Relaxed structures from a DFT study of an O vacancy holding one H in amorphous In-Ga-Zn oxide (In:Ga:Zn = 5:1:6)

They can include metastable forms and reference structures, such as a clean host or a free molecule. Learned potentials proposed many of the starting structures, and made any amorphous part.

A periodic cell (Ga6HIn30O89Zn36, charge +1), relaxed in r2SCAN:
162
Lattice="12.7451 0 0 0 12.7451 0 0 0 12.7451" pbc="T T T"
O 6.207 1.486 0.137
O 6.757 4.46 0.13
Ga 2.957 5.04 0.177
O 8.99 12.523 0.205
O 10.566 6.257 0.306
O 1.133 11.535 0.344
O 4.791 10.986 0.518
O 3.758 3.4 0.628
O 4.123 6.389 0.557
O 9.373 8.91 0.568
Zn 11.308 9.211 0.839
O 1.267 1.732 0.879
Zn 8.564 4.006 0.857
O 1.395 5.617 1.048
Zn 12.49 2.9 1.132
Zn 2.995 11.628 1.077
Zn 12.352 12.522 1.091
Zn 8.979 10.836 1.231
O 2.601 9.385 1.431
O 10.99 11.069 1.395
In 5.782 3.062 1.461
In 9.155 7.003 1.648
O 7.117 7.056 1.718
Zn 3.314 7.56 1.797
In 9.374 1.247 1.86
In 5.709 9.592 1.887
O 11.488 1.261 2.058
O 7.719 2.547 2.181
In 2.64 2.257 2.274
O 9.116 4.959 2.422
O 12.226 8.673 2.489
O 7.692 10.033 2.49
O 2.982 12.678 2.803
O 12.291 3.866 2.893
O 4.626 2.226 3.057
O 2.804 4.201 3.105
O 4.857 8.045 3.07
In 1.334 9.375 3.073
In 1.1 5.404 3.235
O 0.433 11.337 3.247
O 9.114 12.323 3.226
O 5.982 4.599 3.352
Zn 6.263 6.613 3.414
O 2.088 7.309 3.393
O 5.35 11.018 3.538
In 11.059 11.38 3.49
Zn 10.664 4.889 3.576
O 9.677 7.53 3.598
In 4.88 0.307 3.716
Zn 7.359 11.467 3.843
In 7.929 3.681 3.936
In 11.842 2.094 4.043
O 9.711 2.371 3.988
Ga 11.407 8.089 3.988
Zn 8.447 9.025 4.043
Ga 1.553 12.559 3.983
O 1.327 1.682 4.079
O 11.989 6.242 4.148
Ga 4.314 4.247 4.16
O 6.837 0.499 4.56
O 10.413 9.771 4.646
O 2.61 9.774 4.75
In 3.62 7.813 4.816
O 11.259 0.163 4.918
Zn 9.219 0.737 4.883
O 7.293 7.472 4.908
O 9.274 4.835 5.182
O 4.331 5.899 5.197
Zn 4.506 10.557 5.242
Zn 8.992 6.699 5.409
O 1.387 4.924 5.452
O 12.608 8.47 5.489
O 7.623 10.211 5.487
O 3.81 3.325 5.75
O 1.378 12.118 5.804
O 4.34 12.511 5.795
In 1.71 2.828 5.952
O 7.082 3.064 5.959
In 0.043 6.422 6.122
O 12.42 2.364 6.178
Zn 6.632 8.537 6.343
O 4.718 8.956 6.302
Zn 12.435 0.249 6.411
In 6.356 0.769 6.523
In 1.407 9.798 6.466
O 8.695 0.279 6.709
O 2.102 7.427 6.656
In 10.899 9.394 6.672
Zn 8.596 4.001 6.783
In 3.072 5.339 6.8
O 10.187 7.446 6.762
Zn 5.541 3.636 6.893
Ga 8.187 11.187 6.908
Ga 2.87 12.463 6.928
O 2.274 1.338 7.59
O 11.95 5.339 7.627
H 2.55 7.499 7.573
Zn 11.699 3.432 7.651
O 12.528 10.173 7.659
O 6.628 11.724 7.734
O 2.825 10.801 7.752
O 5.276 1.831 7.896
O 9.748 2.948 7.92
O 9.539 10.467 7.869
O 1.898 4.053 8.11
O 11.862 0.219 8.221
O 4.571 4.703 8.157
In 9.913 0.907 8.319
O 8.311 5.474 8.276
O 6.548 8.445 8.318
Zn 4.538 8.867 8.325
In 10.373 6.266 8.542
In 3.443 2.779 8.806
O 3.306 7.38 8.879
Zn 0.746 1.224 9.03
Zn 12.394 11.3 9.226
O 12.241 2.766 9.437
In 7.097 6.796 9.4
Zn 8.803 3.856 9.5
Zn 6.031 1.52 9.621
In 6.511 10.927 9.634
Zn 9.563 9.713 9.663
Zn 3.946 5.758 9.808
Zn 2.717 10.841 9.76
In 1.484 7.933 9.856
O 10.317 7.87 9.906
O 4.631 10.179 9.852
O 1.292 12.16 9.898
O 7.474 2.773 10.244
In 0.93 4.175 10.212
O 10.215 4.867 10.263
O 9.665 0.909 10.351
O 1.984 2.195 10.42
O 4.739 2.752 10.439
O 0.371 6.193 10.512
O 5.687 5.835 10.606
Zn 11.893 8.799 10.627
O 11.115 10.648 10.552
O 8.055 10.176 10.682
O 6.446 12.732 10.673
Zn 6.133 3.954 11.077
O 2.765 4.902 11.081
In 11.033 2.579 11.219
O 2.547 9.373 11.156
O 7.914 7.049 11.337
Zn 9.735 6.424 11.35
Zn 10.487 12.19 11.588
In 7.971 1.229 11.735
In 1.342 0.489 11.776
Zn 3.542 2.241 11.838
Zn 4.396 9.578 11.795
O 11.962 0.723 11.932
Zn 7.857 8.905 12.08
O 12.412 3.881 12.173
O 3.397 0.346 12.262
O 12.592 8.377 12.39
Zn 5.289 12.637 12.351
In 12.55 6.087 12.534
O 5.924 8.694 12.602
O 9.465 2.568 12.69
In 6.13 6.534 12.686
Zn 1.338 9.635 12.655

A periodic cell (Ga6HIn30O89Zn36, charge +1), relaxed in HSE06:
162
Lattice="12.7451 0 0 0 12.7451 0 0 0 12.7451" pbc="T T T"
O 6.233 1.491 0.144
O 6.743 4.453 0.143
Ga 2.96 5.036 0.186
O 8.999 12.533 0.207
O 10.583 6.299 0.299
O 1.14 11.543 0.345
O 4.796 10.996 0.517
O 3.771 3.403 0.637
O 4.122 6.387 0.555
O 9.358 8.913 0.581
O 1.286 1.747 0.876
Zn 8.554 3.995 0.86
Zn 11.3 9.195 0.86
O 1.388 5.606 1.046
Zn 12.504 2.903 1.141
Zn 2.999 11.645 1.078
Zn 12.342 12.514 1.087
Zn 8.986 10.841 1.243
O 2.595 9.384 1.435
O 10.991 11.063 1.423
In 5.79 3.049 1.467
In 9.165 6.996 1.65
O 7.137 7.022 1.7
Zn 3.322 7.565 1.799
In 9.381 1.243 1.868
In 5.697 9.614 1.893
O 11.486 1.264 2.059
O 7.731 2.545 2.191
In 2.65 2.256 2.272
O 9.133 4.957 2.41
O 12.237 8.675 2.513
O 7.675 10.045 2.492
O 2.981 12.679 2.816
O 12.302 3.861 2.907
O 4.629 2.2 3.035
O 2.805 4.194 3.099
O 4.857 8.057 3.067
In 1.34 9.374 3.066
In 1.107 5.397 3.231
O 9.119 12.329 3.236
O 0.434 11.328 3.26
O 5.982 4.588 3.359
Zn 6.269 6.616 3.395
O 2.093 7.299 3.392
O 5.336 11.027 3.538
In 11.063 11.376 3.503
Zn 10.671 4.882 3.578
O 9.692 7.537 3.589
In 4.867 0.305 3.736
In 7.936 3.679 3.934
Zn 7.353 11.47 3.854
In 11.847 2.092 4.04
O 9.723 2.376 3.992
Ga 11.419 8.081 4.003
Zn 8.447 9.027 4.036
Ga 1.543 12.565 3.976
O 1.325 1.684 4.075
Ga 4.309 4.258 4.154
O 12.004 6.237 4.151
O 6.814 0.49 4.58
O 10.432 9.768 4.65
In 3.615 7.801 4.813
O 2.583 9.746 4.761
O 11.273 0.168 4.907
Zn 9.24 0.742 4.891
O 7.298 7.48 4.884
O 9.262 4.836 5.168
O 4.317 5.893 5.194
Zn 4.485 10.549 5.234
O 1.395 4.904 5.446
Zn 8.993 6.7 5.393
O 12.595 8.437 5.531
O 7.632 10.219 5.492
O 3.803 3.318 5.731
O 1.385 12.133 5.793
O 4.335 12.499 5.803
In 1.71 2.818 5.944
O 7.087 3.071 5.948
In 0.072 6.399 6.115
O 12.428 2.372 6.173
Zn 6.623 8.525 6.328
O 4.709 8.946 6.285
Zn 12.435 0.245 6.411
In 6.351 0.747 6.532
In 1.387 9.81 6.463
O 8.712 0.279 6.722
O 2.114 7.375 6.663
In 10.886 9.381 6.673
Zn 8.593 4.004 6.777
In 3.071 5.316 6.793
O 10.121 7.472 6.782
Zn 5.526 3.61 6.873
Ga 8.199 11.191 6.91
Ga 2.861 12.464 6.925
O 2.283 1.342 7.585
O 11.916 5.363 7.597
H 2.545 7.467 7.581
O 12.496 10.262 7.58
Zn 11.712 3.448 7.659
O 2.797 10.805 7.742
O 6.652 11.731 7.747
O 5.286 1.819 7.891
O 9.753 2.955 7.917
O 9.533 10.451 7.861
O 1.897 4.047 8.114
O 4.554 4.682 8.146
O 11.858 0.255 8.221
In 9.92 0.933 8.32
O 8.3 5.468 8.276
O 6.526 8.365 8.292
Zn 4.553 8.828 8.332
In 10.353 6.282 8.531
In 3.437 2.779 8.805
O 3.292 7.372 8.893
Zn 0.747 1.235 9.037
Zn 12.388 11.315 9.207
In 7.091 6.768 9.405
O 12.239 2.788 9.457
Zn 8.818 3.863 9.499
Zn 6.047 1.547 9.624
In 6.501 10.965 9.646
Zn 9.552 9.717 9.662
Zn 2.707 10.827 9.749
Zn 3.938 5.746 9.811
In 1.475 7.947 9.84
O 4.646 10.18 9.838
O 10.319 7.878 9.898
O 1.287 12.166 9.904
In 0.936 4.172 10.236
O 10.211 4.911 10.243
O 9.669 0.931 10.345
O 7.485 2.787 10.262
O 1.977 2.192 10.42
O 4.729 2.747 10.428
O 0.422 6.186 10.54
O 11.105 10.662 10.531
O 5.682 5.828 10.61
Zn 11.899 8.814 10.616
O 6.458 0.007 10.678
O 8.017 10.143 10.657
Zn 6.122 3.947 11.091
O 2.78 4.861 11.095
In 11.052 2.563 11.239
O 2.561 9.376 11.151
Zn 9.742 6.456 11.343
O 7.899 7.039 11.331
Zn 10.487 12.203 11.571
In 7.984 1.242 11.743
In 1.35 0.481 11.78
Zn 3.522 2.265 11.834
Zn 4.407 9.585 11.791
O 11.974 0.719 11.933
Zn 7.843 8.891 12.081
O 12.401 3.884 12.178
O 3.397 0.365 12.266
O 12.585 8.395 12.393
Zn 5.288 12.661 12.356
In 12.556 6.098 12.531
O 5.914 8.688 12.631
Zn 1.348 9.637 12.643
O 9.475 2.566 12.69
In 6.125 6.528 12.689

A periodic cell (Ga6HIn30O89Zn36, charge +1), relaxed in r2SCAN:
162
Lattice="12.7451 0 0 0 12.7451 0 0 0 12.7451" pbc="T T T"
O 6.199 1.561 0.001
O 6.83 4.486 0.17
O 1.167 11.549 0.229
O 8.971 12.535 0.193
Ga 2.997 5.074 0.25
O 10.51 6.208 0.314
O 4.783 10.966 0.486
O 3.759 3.418 0.563
O 9.381 8.942 0.609
O 4.231 6.327 0.707
Zn 11.31 9.28 0.814
O 1.251 1.714 0.891
Zn 8.649 4.027 0.874
O 1.396 5.648 1.022
Zn 2.993 11.658 1.035
Zn 12.49 2.919 1.112
Zn 12.457 12.565 1.144
O 2.533 9.384 1.276
Zn 8.981 10.879 1.277
O 10.998 11.152 1.335
In 5.806 3.079 1.437
In 9.162 7.033 1.684
In 9.374 1.267 1.844
O 7.127 7.085 1.776
Zn 3.322 7.613 1.763
In 5.745 9.583 1.926
O 11.48 1.318 2.032
In 2.658 2.278 2.243
O 7.726 2.565 2.171
O 9.119 4.983 2.455
O 12.155 8.839 2.544
O 7.708 10.057 2.531
O 2.969 12.645 2.784
O 4.645 2.137 2.886
O 12.285 3.918 2.866
In 1.323 9.459 2.982
O 2.832 4.249 3.052
O 4.807 8.075 3.099
O 0.413 11.463 3.1
In 1.104 5.431 3.22
O 9.105 12.349 3.205
O 2.039 7.365 3.301
O 5.942 4.629 3.402
Zn 6.227 6.643 3.446
O 5.337 11.006 3.537
In 11.052 11.399 3.469
Zn 10.662 4.946 3.623
O 9.665 7.556 3.642
In 4.859 0.297 3.698
In 7.917 3.706 3.942
Zn 7.351 11.48 3.879
O 1.332 1.737 4.023
In 11.833 2.145 4.016
O 9.698 2.402 3.998
Ga 11.379 8.144 4.016
Ga 1.535 12.609 3.957
O 12.013 6.296 4.127
Zn 8.447 9.058 4.104
Ga 4.256 4.374 4.225
O 6.806 0.5 4.563
O 2.518 9.817 4.71
O 10.353 9.857 4.678
In 3.489 7.807 4.819
O 11.244 0.211 4.886
Zn 9.203 0.761 4.883
O 7.246 7.517 4.931
O 9.264 4.88 5.2
Zn 4.405 10.548 5.202
O 4.252 5.929 5.325
O 1.479 4.979 5.448
Zn 8.933 6.732 5.459
O 12.476 8.53 5.526
O 7.598 10.238 5.538
O 3.874 3.153 5.598
O 1.314 12.169 5.757
O 4.292 12.504 5.765
In 1.77 2.931 5.87
O 7.107 3.067 5.94
O 12.463 2.449 6.139
In 0.132 6.477 6.082
Zn 6.556 8.606 6.34
O 4.634 8.96 6.293
Zn 12.432 0.364 6.369
In 6.296 0.713 6.524
O 1.996 7.526 6.537
In 1.401 9.644 6.53
O 8.634 0.296 6.71
Zn 5.481 3.579 6.743
In 10.872 9.463 6.715
Zn 8.582 4.016 6.789
O 9.968 7.598 6.849
Ga 2.796 12.49 6.867
Ga 8.169 11.198 6.97
In 3.015 5.713 7.097
O 2.232 1.395 7.534
O 11.895 5.416 7.528
Zn 11.693 3.501 7.607
O 2.786 10.829 7.683
O 12.549 10.02 7.817
O 6.573 11.688 7.755
O 5.236 1.786 7.893
O 9.761 2.969 7.912
O 9.577 10.598 7.933
O 4.581 4.608 8.057
O 11.837 0.249 8.166
O 1.909 4.2 8.206
In 9.879 0.914 8.303
O 8.301 5.52 8.29
Zn 4.405 8.727 8.281
O 6.445 8.519 8.351
In 10.367 6.351 8.513
In 3.426 2.774 8.717
O 3.475 7.092 8.882
Zn 0.716 1.291 8.979
Zn 12.36 11.362 9.216
O 12.25 2.827 9.407
In 7.137 6.89 9.406
Zn 8.829 3.909 9.486
Zn 5.995 1.541 9.627
Zn 2.486 10.766 9.621
In 6.325 10.819 9.609
Zn 9.624 9.778 9.732
Zn 4.223 5.403 9.806
O 1.267 12.285 9.837
O 10.49 7.951 9.905
O 4.381 10.059 9.947
O 7.524 2.737 10.181
In 0.929 4.24 10.202
O 10.244 4.942 10.227
O 9.705 0.896 10.344
O 2.026 2.307 10.416
O 4.752 2.925 10.382
O 0.365 6.312 10.506
In 2.179 7.375 10.507
O 1.351 9.342 10.451
Zn 12.125 8.819 10.577
O 7.967 10.122 10.576
O 11.167 10.672 10.606
O 6.379 12.683 10.614
O 5.85 5.805 10.65
Zn 6.296 3.908 11.14
O 2.752 5.232 11.115
In 11.043 2.595 11.191
Zn 9.803 6.521 11.317
O 7.984 7.127 11.321
In 1.361 0.56 11.731
In 7.994 1.193 11.672
Zn 10.56 12.207 11.658
Zn 3.635 2.248 11.782
H 3.351 8.176 11.76
O 11.992 0.79 11.928
Zn 4.461 9.508 11.861
O 12.437 3.922 12.137
Zn 7.921 8.968 12.082
O 3.415 0.387 12.244
Zn 5.302 12.639 12.329
O 12.564 8.33 12.455
Zn 1.289 9.67 12.486
In 12.503 6.106 12.56
O 9.47 2.584 12.65
In 6.198 6.548 12.721
O 6.026 8.706 12.662

A periodic cell (Ga6HIn30O89Zn36, charge +1), relaxed in HSE06:
162
Lattice="12.7451 0 0 0 12.7451 0 0 0 12.7451" pbc="T T T"
O 6.22 1.566 0.004
O 6.812 4.481 0.177
Ga 3.001 5.084 0.249
O 1.166 11.554 0.233
O 8.981 12.549 0.194
O 10.532 6.252 0.31
O 4.786 10.973 0.483
O 3.766 3.432 0.566
O 9.369 8.945 0.615
O 4.227 6.342 0.697
Zn 11.298 9.262 0.848
O 1.27 1.73 0.882
Zn 8.63 4.019 0.873
O 1.394 5.643 1.025
Zn 2.994 11.667 1.04
Zn 12.502 2.917 1.121
Zn 12.43 12.546 1.137
O 2.531 9.396 1.292
Zn 8.984 10.884 1.28
In 5.811 3.07 1.44
O 10.986 11.138 1.388
In 9.171 7.029 1.681
O 7.148 7.054 1.754
Zn 3.33 7.624 1.772
In 9.374 1.269 1.856
In 5.735 9.611 1.929
O 11.473 1.314 2.035
In 2.664 2.284 2.236
O 7.732 2.572 2.18
O 9.135 4.985 2.438
O 12.191 8.801 2.543
O 7.691 10.074 2.529
O 4.642 2.102 2.848
O 2.965 12.636 2.802
O 12.298 3.911 2.877
In 1.329 9.458 2.989
O 2.823 4.236 3.063
O 4.814 8.096 3.099
O 0.399 11.45 3.119
In 1.111 5.43 3.217
O 9.089 12.372 3.227
O 2.055 7.355 3.308
O 5.929 4.633 3.389
Zn 6.237 6.654 3.425
O 5.327 11.023 3.538
In 11.039 11.424 3.497
Zn 10.674 4.942 3.617
O 9.687 7.571 3.623
In 4.842 0.3 3.718
In 7.925 3.733 3.934
Zn 7.341 11.489 3.891
Ga 1.518 12.614 3.945
O 1.322 1.739 4.003
In 11.825 2.147 4.012
O 9.701 2.413 3.997
Ga 11.4 8.137 4.013
O 12.035 6.289 4.122
Zn 8.454 9.065 4.089
Ga 4.255 4.386 4.223
O 6.768 0.495 4.613
O 2.496 9.794 4.724
O 10.38 9.857 4.676
In 3.489 7.794 4.822
O 11.233 0.234 4.89
Zn 9.182 0.791 4.904
O 7.265 7.524 4.908
O 9.291 4.897 5.177
Zn 4.377 10.533 5.186
O 4.236 5.924 5.332
Zn 8.952 6.743 5.442
O 1.487 4.963 5.463
O 12.474 8.5 5.538
O 7.613 10.245 5.535
O 3.87 3.14 5.571
O 1.307 12.201 5.744
In 1.778 2.915 5.826
O 4.27 12.484 5.779
O 7.123 3.154 5.896
O 12.48 2.465 6.128
In 0.138 6.457 6.074
Zn 6.558 8.594 6.324
O 4.632 8.949 6.28
Zn 12.431 0.39 6.364
O 1.993 7.504 6.538
In 1.401 9.601 6.543
In 6.229 0.609 6.557
O 8.633 0.291 6.74
Zn 5.482 3.551 6.72
In 10.879 9.443 6.706
Zn 8.598 4.042 6.769
O 9.966 7.597 6.855
Ga 2.764 12.485 6.868
Ga 8.191 11.19 6.969
In 3.004 5.694 7.099
O 2.239 1.404 7.53
O 11.89 5.433 7.521
Zn 11.714 3.513 7.615
O 2.753 10.827 7.675
O 12.548 10.027 7.789
O 6.585 11.634 7.766
O 5.255 1.778 7.887
O 9.77 2.98 7.898
O 9.586 10.565 7.915
O 4.564 4.581 8.042
O 11.829 0.271 8.162
In 9.885 0.945 8.3
O 1.915 4.219 8.252
O 8.31 5.524 8.288
O 6.448 8.444 8.327
Zn 4.442 8.69 8.283
In 10.368 6.356 8.511
In 3.419 2.776 8.713
O 3.463 7.083 8.883
Zn 0.719 1.301 8.992
Zn 12.357 11.371 9.19
O 12.249 2.839 9.427
In 7.139 6.86 9.409
Zn 8.84 3.913 9.472
Zn 6.01 1.57 9.633
Zn 2.48 10.756 9.614
In 6.327 10.845 9.64
Zn 9.618 9.771 9.72
Zn 4.217 5.399 9.792
O 1.263 12.288 9.843
O 10.496 7.951 9.896
O 4.404 10.058 9.943
O 7.531 2.753 10.199
In 0.934 4.239 10.224
O 10.241 4.963 10.216
O 9.703 0.924 10.335
O 2.017 2.302 10.42
O 4.737 2.916 10.373
O 1.357 9.333 10.449
O 0.382 6.304 10.534
In 2.178 7.37 10.501
O 5.842 5.8 10.649
Zn 12.116 8.837 10.592
O 7.951 10.093 10.562
O 11.158 10.685 10.582
O 6.391 12.7 10.615
Zn 6.278 3.905 11.148
O 2.756 5.229 11.121
In 11.06 2.59 11.21
Zn 9.808 6.53 11.312
O 7.973 7.11 11.316
Zn 10.55 12.226 11.621
In 1.362 0.549 11.738
In 8.008 1.214 11.683
Zn 3.606 2.267 11.783
H 3.321 8.171 11.769
O 11.998 0.786 11.931
Zn 4.473 9.505 11.86
O 12.431 3.926 12.144
Zn 7.908 8.946 12.08
O 3.411 0.397 12.244
Zn 5.298 12.66 12.327
O 12.56 8.347 12.459
Zn 1.291 9.667 12.493
In 12.512 6.116 12.568
O 9.481 2.586 12.652
In 6.192 6.542 12.722
O 6.019 8.699 12.687
